Relaxed structures: Fm-3m NaI(100) on P-421m AgYTe2(001)

5 cells of NaI(100) on 2 of AgYTe2(001), with [031] along [110]; the film is strained by −0.1% and −0.1% in the plane and +0.3% along its normal. The learned potential PET-MAD placed the film on the substrate, for up to three pairs of terminations. DFT then relaxed up to 6 Å on each side of the interface, with the rest of the substrate held and the rest of the film rigid, and the same atoms of each slab alone.

The interface (20 Ag, 30 I, 30 Na, 40 Te and 20 Y atoms), relaxed in r2SCAN+rVV10:
140
Lattice="7.1244 7.1244 0 -7.1244 7.1244 0 0 0 53.76" pbc="T T F"
Te -2.014 5.587 6.561
Te 5.11 5.587 6.561
Te -5.106 8.677 6.562
Te 2.019 8.677 6.562
Y -0.002 3.567 7.421
Y -0.002 10.691 7.421
Ag 0.001 0.004 7.922
Ag -3.565 3.57 7.915
Ag 3.559 3.57 7.915
Ag 0.001 7.128 7.922
Y -3.561 7.126 8.726
Y 3.564 7.126 8.726
Te -1.515 2.054 9.391
Te 1.514 5.077 9.392
Te -1.515 9.178 9.391
Te 1.514 12.202 9.392
Te -2.12 5.682 11.258
Te 5.004 5.682 11.258
Te -5.004 8.566 11.258
Te 2.12 8.566 11.258
Y 0 3.562 11.645
Y 0 10.687 11.645
Ag 0 0 12.582
Ag -3.562 3.562 12.582
Ag 3.562 3.562 12.582
Ag 0 7.124 12.582
Y -3.562 7.124 13.519
Y 3.562 7.124 13.519
Te -1.442 2.12 13.906
Te 1.442 5.004 13.906
Te -1.442 9.245 13.906
Te 1.442 12.129 13.906
Te -2.12 5.682 15.892
Te 5.004 5.682 15.892
Te -5.004 8.566 15.892
Te 2.12 8.566 15.892
Y 0 3.562 16.278
Y 0 10.687 16.278
Ag 0 0 17.215
Ag -3.562 3.562 17.215
Ag 3.562 3.562 17.215
Ag 0 7.124 17.215
Y -3.562 7.124 18.153
Y 3.562 7.124 18.153
Te -1.442 2.12 18.54
Te 1.442 5.004 18.54
Te -1.442 9.245 18.54
Te 1.442 12.129 18.54
Te -2.12 5.682 20.525
Te 5.004 5.682 20.525
Te -5.004 8.566 20.525
Te 2.12 8.566 20.525
Y 0 3.562 20.912
Y 0 10.687 20.912
Ag 0 0 21.849
Ag -3.562 3.562 21.849
Ag 3.562 3.562 21.849
Ag 0 7.124 21.849
Y -3.562 7.124 22.787
Y 3.562 7.124 22.787
Te -1.453 2.132 23.17
Te 1.417 5.01 23.182
Te -1.416 9.239 23.181
Te 1.456 12.118 23.169
Te 5.058 5.589 25.048
Te -5.052 8.664 25.051
Te -2.147 5.735 25.218
Te 2.154 8.518 25.217
Y -0.089 3.579 25.62
Y 0.093 10.671 25.615
Ag 0.001 0.006 26.393
Ag -3.562 3.569 26.533
Ag -3.553 10.687 26.475
Ag 0.011 7.119 26.563
Y 3.677 6.928 27.255
Y -3.671 7.321 27.257
Te -1.487 1.997 27.789
Te 1.451 4.967 27.82
Te -1.434 9.274 27.814
Te 1.482 12.26 27.787
I 4.354 5.93 30.349
I -4.271 8.315 30.359
Na 1.389 4.296 30.909
Na -7.079 7.123 30.913
Na -1.263 9.982 30.888
I 0.063 7.142 31.24
Na -2.772 5.622 31.361
Na 2.908 8.65 31.358
I -1.346 2.88 31.502
I 1.48 11.386 31.503
I 1.579 4.284 34.294
I -1.459 9.99 34.289
I -7.064 7.134 34.365
Na 0.061 7.139 34.366
Na -1.331 2.89 34.517
Na 4.372 5.718 34.463
I -2.803 5.763 34.491
I 2.928 8.509 34.491
Na -4.252 8.553 34.458
Na 1.455 11.381 34.517
I -1.364 2.86 37.633
Na 1.485 4.285 37.633
Na -2.789 5.71 37.633
I 4.335 5.71 37.633
Na -7.064 7.135 37.633
I 0.06 7.135 37.633
I -4.214 8.56 37.633
Na 2.91 8.56 37.633
Na -1.364 9.985 37.633
I 1.485 11.41 37.633
Na -1.364 2.86 40.833
I 1.485 4.285 40.833
I -2.789 5.71 40.833
Na 4.335 5.71 40.833
I -7.064 7.135 40.833
Na 0.06 7.135 40.833
Na -4.214 8.56 40.833
I 2.91 8.56 40.833
I -1.364 9.985 40.833
Na 1.485 11.41 40.833
I -1.361 2.864 43.993
I 4.338 5.714 43.993
I 0.063 7.139 43.993
I -4.211 8.564 43.993
I 1.488 11.414 43.993
Na 1.497 4.293 44.058
Na -2.778 5.718 44.058
Na -7.052 7.143 44.058
Na 2.922 8.567 44.058
Na -1.353 9.992 44.058
Na -1.358 2.865 47.095
Na 4.342 5.714 47.095
Na 0.067 7.139 47.095
Na -4.208 8.564 47.095
Na 1.492 11.414 47.095
I 1.491 4.289 47.271
I -2.783 5.714 47.271
I -7.058 7.139 47.271
I 2.916 8.564 47.271
I -1.358 9.988 47.271

The strained slab of Fm-3m NaI(100) alone (30 I and 30 Na atoms), relaxed in r2SCAN+rVV10:
60
Lattice="7.1244 7.1244 0 -7.1244 7.1244 0 0 0 30.24" pbc="T T F"
I -1.356 2.867 7.091
I 4.343 5.718 7.095
I 0.072 7.14 7.091
I -4.204 8.571 7.088
I 1.495 11.425 7.084
Na 1.501 4.295 7.265
Na -2.776 5.718 7.26
Na -7.053 7.145 7.266
Na 2.928 8.564 7.256
Na -1.356 9.99 7.258
Na -1.36 2.865 10.29
Na 4.343 5.716 10.287
Na 0.066 7.133 10.293
Na -4.206 8.562 10.289
Na 1.49 11.41 10.285
I 1.488 4.29 10.361
I -2.783 5.715 10.358
I -7.054 7.14 10.36
I 2.91 8.568 10.358
I -1.36 9.995 10.358
I -1.365 2.863 13.518
Na 1.485 4.288 13.518
Na -2.79 5.713 13.518
I 4.335 5.713 13.518
Na -7.064 7.138 13.518
I 0.06 7.138 13.518
I -4.215 8.563 13.518
Na 2.91 8.563 13.518
Na -1.365 9.987 13.518
I 1.485 11.412 13.518
Na -1.365 2.863 16.719
I 1.485 4.288 16.719
I -2.79 5.713 16.719
Na 4.335 5.713 16.719
I -7.064 7.138 16.719
Na 0.06 7.138 16.719
Na -4.215 8.563 16.719
I 2.91 8.563 16.719
I -1.365 9.987 16.719
Na 1.485 11.412 16.719
I -1.362 2.867 19.878
Na 1.496 4.295 19.943
Na -2.778 5.72 19.943
I 4.338 5.717 19.878
Na -7.053 7.145 19.943
I 0.063 7.142 19.878
I -4.212 8.566 19.878
Na 2.921 8.57 19.943
Na -1.353 9.995 19.943
I 1.488 11.416 19.878
Na -1.358 2.868 22.98
Na 4.341 5.717 22.98
Na 0.067 7.142 22.98
Na -4.208 8.567 22.98
Na 1.491 11.417 22.98
I 1.491 4.292 23.156
I -2.784 5.717 23.156
I -7.058 7.141 23.156
I 2.916 8.566 23.156
I -1.359 9.991 23.156
